Relaxed surfaces of FeAl3N4 (P63mc)

Miller indices refer to the conventional cell with roughly a = 6.3 Å, c = 5.0 Å. A slab's termination, or an adsorbate's site, needn't be the most stable one. Unless it was free, the lattice is the bulk crystal's, which may come from another functional.

A (10-10) slab (24 Al, 8 Fe and 32 N atoms), relaxed in r2SCAN:
64
Lattice="8.0441 0 0 1.7588 7.8477 0 0 0 23.2049" pbc="T T F"
N 3.626 0.487 7.13
N 8.527 4.41 7.13
N 6.079 2.446 7.192
Fe 4.94 3.867 7.162
N 2.936 6.37 7.192
Fe 1.797 7.791 7.162
Al 2.533 1.851 7.387
Al 7.435 5.775 7.387
Al 5.208 0.98 7.92
Al 7.701 2.974 7.921
Al 2.066 4.903 7.92
Al 4.558 6.898 7.921
N 0.845 1.493 7.995
N 3.251 3.42 7.995
N 5.746 5.417 7.995
N 8.152 7.344 7.995
Al 1.219 0.967 9.816
N 4.822 1.432 9.766
Al 3.681 2.939 9.817
N 7.343 3.45 9.766
Al 6.121 4.891 9.816
N 1.679 5.356 9.766
Al 8.583 6.863 9.817
N 4.2 7.374 9.766
N 2.059 2.441 10.63
N 6.961 6.365 10.63
N 7.702 0.418 10.705
Fe 6.453 1.977 10.685
Al 8.918 3.921 10.673
N 4.559 4.342 10.705
Fe 3.311 5.901 10.685
Al 5.775 7.845 10.673
N 3.68 0.419 12.5
Fe 2.431 1.978 12.52
Al 4.896 3.921 12.532
N 8.582 4.342 12.5
Fe 7.333 5.901 12.52
Al 9.797 7.845 12.532
N 6.082 2.441 12.576
N 2.939 6.365 12.576
Al 5.242 0.968 13.389
N 0.799 1.431 13.439
Al 7.704 2.938 13.388
N 3.321 3.45 13.44
Al 2.099 4.891 13.389
N 5.701 5.355 13.439
Al 4.561 6.862 13.388
N 8.223 7.374 13.44
N 4.865 1.493 15.211
N 7.273 3.419 15.21
N 1.723 5.416 15.211
N 4.131 7.343 15.21
Al 1.186 0.978 15.284
Al 3.677 2.973 15.285
Al 6.087 4.902 15.284
Al 8.578 6.897 15.285
Al 6.554 1.85 15.818
Al 3.411 5.774 15.818
N 2.056 2.444 16.015
Fe 0.918 3.865 16.044
N 6.958 6.368 16.015
Fe 5.819 7.789 16.044
N 7.647 0.486 16.074
N 4.504 4.41 16.074

A (0001) slab (36 Al, 12 Fe and 48 N atoms, net moment 1 μB), relaxed in r2SCAN with the first 32 atoms held:
96
Lattice="6.2825 0 0 0 10.8726 0 0 0 27.3274" pbc="T T F"
N 0 1.755 12.098
N 1.616 4.554 12.097
N 4.667 4.554 12.097
N 3.141 7.191 12.098
N 1.525 9.991 12.097
N 4.757 9.991 12.097
N 3.141 1.811 12.179
N 0 7.247 12.179
Al 1.565 0.9 12.717
Al 4.717 0.9 12.717
Fe 0 3.62 12.7
Al 3.141 3.631 12.716
Al 1.576 6.336 12.717
Al 4.706 6.336 12.717
Al 0 9.068 12.716
Fe 3.141 9.057 12.7
N 1.525 0.877 14.611
N 4.757 0.877 14.611
N 3.141 3.675 14.611
N 1.616 6.313 14.611
N 4.667 6.313 14.611
N 0 9.112 14.611
N 0 3.62 14.692
N 3.141 9.056 14.692
Al 0 1.799 15.23
Fe 3.141 1.81 15.214
Al 1.576 4.531 15.23
Al 4.706 4.531 15.23
Fe 0 7.247 15.214
Al 3.141 7.235 15.23
Al 1.565 9.968 15.23
Al 4.717 9.968 15.23
N 3.141 1.801 7.311
N 0 7.237 7.314
N 0 1.932 7.375
N 1.506 4.474 7.372
N 4.776 4.474 7.372
N 3.141 7.367 7.375
N 1.634 9.911 7.374
N 4.648 9.911 7.374
Al 1.624 0.94 7.725
Al 4.658 0.94 7.725
Al 3.141 3.548 7.725
Fe 0 3.644 7.732
Al 1.517 6.376 7.726
Al 4.765 6.376 7.726
Al 0 8.985 7.726
Fe 3.141 9.08 7.732
N 1.519 0.875 9.645
N 4.764 0.875 9.645
N 3.141 3.673 9.649
N 1.622 6.311 9.646
N 4.66 6.311 9.646
N 0 3.628 9.655
N 0 9.109 9.652
N 3.141 9.064 9.656
Al 0 1.789 10.18
Fe 3.141 1.808 10.153
Al 1.593 4.539 10.181
Al 4.689 4.539 10.181
Fe 0 7.243 10.15
Al 3.141 7.225 10.176
Al 1.549 9.976 10.177
Al 4.734 9.976 10.177
N 0 1.721 17.135
N 1.641 4.554 17.148
N 4.642 4.554 17.148
N 3.141 1.81 17.185
N 0 7.247 17.176
N 3.141 7.157 17.21
N 1.476 10.018 17.178
N 4.806 10.018 17.178
Fe 3.141 9.14 17.524
Al 1.54 6.311 17.643
Al 4.742 6.311 17.643
Al 1.572 0.947 17.668
Al 4.711 0.947 17.668
Al 3.141 3.618 17.673
Al 0 9.031 17.667
Fe 0 3.596 17.776
N 1.508 0.913 19.632
N 4.775 0.913 19.632
N 3.141 3.706 19.638
N 1.612 6.322 19.597
N 4.671 6.322 19.597
Al 3.141 7.29 19.585
N 0 9.128 19.635
Al 0 1.957 19.74
Al 1.508 4.508 19.774
Al 4.774 4.508 19.774
Al 1.586 9.992 19.772
Al 4.696 9.992 19.772
N 3.141 9.079 19.937
Fe 3.141 1.838 20.111
Fe 0 7.245 20.104
N 0 3.676 20.354

A (11-20) slab (48 Al, 16 Fe and 64 N atoms), relaxed in r2SCAN:
128
Lattice="10.0544 0 0 0.0027 10.8726 0 0 0 26.6937" pbc="T T F"
N 1.875 4.533 7.088
N 6.902 4.533 7.088
N 4.389 6.341 7.088
N 9.416 6.341 7.088
Al 0.119 4.731 7.284
Al 5.146 4.731 7.284
Al 2.632 6.144 7.285
Al 7.659 6.144 7.285
Al 2.49 3.567 8.551
N 4.396 3.633 8.588
Al 7.517 3.567 8.551
N 9.424 3.633 8.588
N 1.885 7.241 8.589
N 6.912 7.241 8.589
Al 5.004 7.304 8.552
Al 10.032 7.304 8.552
Fe 0.046 1.822 8.729
N 1.884 1.826 8.75
Fe 5.073 1.822 8.729
N 6.911 1.826 8.75
N 4.402 9.045 8.75
N 9.429 9.045 8.75
Fe 2.563 9.054 8.728
Fe 7.591 9.054 8.728
N 1.902 4.56 10.12
N 6.929 4.56 10.12
N 4.416 6.311 10.12
N 9.444 6.311 10.12
Al 2.505 0.902 10.228
Al 7.532 0.902 10.228
Al 0.004 4.53 10.189
Al 5.031 4.53 10.189
Al 2.518 6.341 10.189
Al 7.545 6.341 10.189
Al 5.021 9.969 10.228
Al 10.048 9.969 10.228
N 4.399 0.88 10.269
N 9.426 0.88 10.269
N 1.887 9.991 10.269
N 6.914 9.991 10.269
Fe 2.495 3.62 11.743
Fe 7.523 3.62 11.743
Fe 5.009 7.253 11.742
Fe 10.036 7.253 11.742
Al 0.006 1.799 11.802
N 1.898 1.751 11.811
Al 5.033 1.799 11.802
N 6.925 1.751 11.811
N 4.492 3.617 11.752
N 9.52 3.617 11.752
N 1.979 7.255 11.752
N 7.007 7.255 11.752
Al 2.521 9.073 11.802
N 4.413 9.122 11.811
Al 7.549 9.073 11.802
N 9.44 9.122 11.811
N 4.412 0.881 13.328
N 9.439 0.881 13.328
Al 0.005 4.535 13.326
Al 5.032 4.535 13.326
Al 2.519 6.337 13.326
Al 7.546 6.337 13.326
N 1.901 9.991 13.327
N 6.928 9.991 13.327
Al 2.518 0.901 13.368
Al 7.545 0.901 13.368
N 1.899 4.555 13.366
N 6.926 4.555 13.366
N 4.413 6.317 13.366
N 9.441 6.317 13.366
Al 0.006 9.971 13.368
Al 5.033 9.971 13.368
N 1.978 1.819 14.941
N 7.005 1.819 14.941
Al 2.52 3.637 14.892
Al 7.547 3.637 14.892
N 4.412 3.686 14.882
N 9.439 3.686 14.882
Al 0.007 7.235 14.892
N 1.899 7.188 14.883
Al 5.034 7.235 14.892
N 6.926 7.188 14.883
N 4.494 9.053 14.941
N 9.521 9.053 14.941
Fe 5.008 1.816 14.952
Fe 10.035 1.816 14.952
Fe 2.497 9.056 14.951
Fe 7.524 9.056 14.951
N 1.885 4.555 16.425
N 6.912 4.555 16.425
N 4.4 6.317 16.425
N 9.427 6.317 16.425
Al 2.516 0.905 16.505
Al 7.543 0.905 16.505
Al 5.02 4.533 16.466
Al 10.047 4.533 16.466
Al 2.507 6.338 16.466
Al 7.534 6.338 16.466
Al 0.005 9.967 16.505
Al 5.032 9.967 16.505
N 4.415 0.875 16.573
N 9.442 0.875 16.573
N 1.904 9.996 16.574
N 6.931 9.996 16.574
N 4.401 3.609 17.944
N 9.428 3.609 17.944
N 1.886 7.262 17.944
N 6.913 7.262 17.944
Fe 2.562 3.618 17.966
Fe 7.589 3.618 17.966
Fe 0.047 7.258 17.965
Fe 5.075 7.258 17.965
N 1.883 1.805 18.104
N 6.91 1.805 18.104
Al 5.003 1.868 18.142
Al 10.03 1.868 18.142
Al 2.491 9.004 18.143
Al 7.518 9.004 18.143
N 4.398 9.07 18.105
N 9.425 9.07 18.105
Al 2.631 0.707 19.409
Al 7.658 0.707 19.409
Al 0.12 10.167 19.409
Al 5.147 10.167 19.409
N 4.388 0.905 19.606
N 9.415 0.905 19.606
N 1.877 9.969 19.606
N 6.904 9.969 19.606

A (21-30) slab (60 Al, 20 Fe and 80 N atoms), relaxed in r2SCAN:
160
Lattice="10.0544 0 0 5.0312 16.6086 0 0 0 25.7802" pbc="T T F"
N 1.877 2.981 7.092
N 6.905 2.981 7.092
Al 5.149 3.141 7.32
Al 10.176 3.141 7.32
N 4.392 4.76 7.42
N 9.419 4.76 7.42
Al 2.636 4.528 7.577
Al 7.663 4.528 7.577
Fe 0.06 0.034 8.187
N 1.886 0.03 8.219
Fe 5.088 0.034 8.187
N 6.913 0.03 8.219
Al 2.491 1.768 8.357
N 4.397 1.827 8.402
Al 7.518 1.768 8.357
N 9.424 1.827 8.402
Al 5.005 5.429 9.04
Al 10.032 5.429 9.04
N 1.886 5.357 9.066
N 6.913 5.357 9.066
N 6.913 13.653 9.201
N 11.94 13.653 9.201
Al 5.163 13.737 9.44
Al 10.191 13.737 9.44
Al 7.519 15.371 9.434
Al 12.546 15.371 9.434
Fe 2.568 7.116 9.519
N 4.407 7.113 9.532
Fe 7.595 7.116 9.519
N 9.434 7.113 9.532
N 9.418 15.396 9.501
N 14.445 15.396 9.501
N 1.901 2.438 10.085
Al 5.03 2.4 10.144
N 6.928 2.438 10.085
Al 10.057 2.4 10.144
Fe 5.084 10.675 10.24
Fe 10.112 10.675 10.24
N 6.919 10.685 10.253
N 11.946 10.685 10.253
N 4.416 4.162 10.398
N 9.443 4.162 10.398
Al 7.517 12.44 10.441
Al 12.544 12.44 10.441
Al 2.518 4.174 10.47
Al 7.545 4.174 10.47
N 4.391 12.468 10.513
N 9.418 12.469 10.513
Al 5.024 7.722 11.165
N 6.916 7.734 11.212
Al 10.051 7.722 11.165
N 11.944 7.734 11.212
Al 5.035 16.03 11.21
N 6.928 15.965 11.188
Al 10.062 16.03 11.21
N 11.955 15.965 11.188
Fe 2.487 1.195 11.493
N 4.489 1.202 11.506
Fe 7.514 1.195 11.493
N 9.516 1.202 11.506
Al 7.538 9.491 11.522
Al 12.565 9.491 11.522
N 4.403 9.461 11.565
N 9.43 9.461 11.565
N 1.976 4.769 12.18
Fe 5 4.765 12.181
N 7.003 4.769 12.18
Fe 10.027 4.765 12.181
Al 5.035 13.027 12.25
Al 10.063 13.027 12.25
N 6.927 13.059 12.187
N 11.954 13.059 12.187
Al 2.526 6.546 12.537
Al 7.553 6.546 12.537
N 4.412 6.599 12.549
N 9.44 6.599 12.549
Al 7.54 14.804 12.54
N 9.441 14.793 12.497
Al 12.567 14.804 12.54
N 14.469 14.793 12.497
Al 5.023 1.796 13.241
Al 10.05 1.796 13.241
N 6.928 10.001 13.233
N 11.955 10.001 13.233
Al 5.041 10.053 13.245
Al 10.068 10.053 13.245
N 1.897 1.806 13.285
N 6.925 1.806 13.285
Al 2.52 3.573 13.533
Al 7.547 3.573 13.533
N 4.411 3.54 13.595
N 9.438 3.54 13.595
N 4.492 11.83 13.602
Fe 7.516 11.834 13.601
N 9.519 11.83 13.602
Fe 12.543 11.834 13.601
N 6.915 7.138 14.217
N 11.943 7.138 14.217
Al 5.023 7.107 14.26
Al 10.05 7.107 14.26
Fe 5.003 15.405 14.291
N 7.006 15.398 14.276
Fe 10.031 15.405 14.291
N 12.033 15.398 14.276
Al 2.518 0.57 14.573
N 4.411 0.636 14.595
Al 7.545 0.57 14.573
N 9.438 0.636 14.595
N 4.404 8.865 14.571
Al 7.538 8.876 14.616
N 9.431 8.865 14.571
Al 12.565 8.876 14.616
N 1.876 4.133 15.269
N 6.903 4.133 15.269
Al 5.001 4.159 15.34
Al 10.029 4.159 15.34
Al 5.032 12.425 15.312
Al 10.06 12.425 15.312
N 6.931 12.436 15.383
N 11.958 12.436 15.383
Fe 2.572 5.928 15.545
N 4.406 5.913 15.529
Fe 7.599 5.928 15.545
N 9.434 5.913 15.529
Al 7.546 14.199 15.637
Al 12.573 14.199 15.638
N 4.417 14.161 15.697
N 9.444 14.161 15.697
N 6.918 9.486 16.249
N 11.946 9.486 16.249
N 1.874 1.204 16.282
Al 5.002 1.229 16.348
N 6.901 1.204 16.282
Al 10.029 1.229 16.348
Al 2.647 2.864 16.342
Al 7.674 2.864 16.342
Fe 5.08 9.487 16.263
Fe 10.107 9.487 16.263
N 4.396 2.947 16.58
N 9.423 2.947 16.58
N 4.4 11.245 16.717
Al 7.519 11.17 16.743
N 9.427 11.245 16.717
Al 12.546 11.17 16.743
Al 5.008 14.832 17.424
N 6.913 14.773 17.379
Al 10.035 14.832 17.424
N 11.94 14.773 17.379
Fe 7.606 16.566 17.595
N 9.431 16.57 17.564
Fe 12.633 16.566 17.595
N 14.458 16.57 17.564
Al 5.15 12.073 18.206
Al 10.178 12.073 18.206
N 6.906 11.84 18.363
N 11.933 11.84 18.363
Al 7.664 13.459 18.462
Al 12.691 13.459 18.462
N 4.393 13.62 18.69
N 9.42 13.62 18.69
